Relaxed crystal structures

TmCd2 (P6/mmm), relaxed in r2SCAN:
{"group": "P6/mmm", "cell": {"a": 4.877, "c": 3.401}, "sites": [["Tm", "1a", 0, 0, 0], ["Cd", "2d", "1/3", "2/3", 0.5]]}

IrCd2 (P4/mmm), relaxed in r2SCAN:
{"group": "P4/mmm", "cell": {"a": 4.603, "c": 2.966}, "sites": [["Ir", "1a", 0, 0, 0], ["Cd", "2e", 0, 0.5, 0.5]]}

IrCd2 (Cmcm), relaxed in r2SCAN:
{"group": "Cmcm", "cell": {"a": 6.543, "b": 8.758, "c": 4.387}, "sites": [["Ir", "4c", 0, 0.0842, 0.25], ["Cd", "8g", 0.2246, 0.3528, 0.25]]}

LiCd2 (Cmcm), relaxed in r2SCAN:
{"group": "Cmcm", "cell": {"a": 8.94, "b": 5.306, "c": 4.861}, "sites": [["Li", "4c", 0, 0.1693, 0.25], ["Cd", "8g", 0.3361, 0.1678, 0.25]]}

LiCd2 (I4/mmm), relaxed in r2SCAN:
{"group": "I4/mmm", "cell": {"a": 3.486, "c": 9.344}, "sites": [["Li", "2a", 0, 0, 0], ["Cd", "4e", 0, 0, 0.341]]}

KCd2 (P6/mmm), relaxed in r2SCAN:
{"group": "P6/mmm", "cell": {"a": 5.099, "c": 4.388}, "sites": [["K", "1a", 0, 0, 0], ["Cd", "2d", "1/3", "2/3", 0.5]]}

NaCd2 (I4/mmm), relaxed in r2SCAN:
{"group": "I4/mmm", "cell": {"a": 3.776, "c": 9.75}, "sites": [["Na", "2a", 0, 0, 0], ["Cd", "4e", 0, 0, 0.3298]]}
